Relaxed crystal structures

Cu2Cr3TaS8 (R-3m), relaxed in r2SCAN:
{"group": "R-3m", "cell": {"a": 7.088, "c": 16.989}, "sites": [["Cu", "6c", 0, 0, 0.3728], ["Cr", "9d", 0.5, 0, 0.5], ["Ta", "3a", 0, 0, 0], ["S", "6c", 0, 0, 0.2407], ["S", "18h", 0.1599, 0.8401, 0.0862]]}
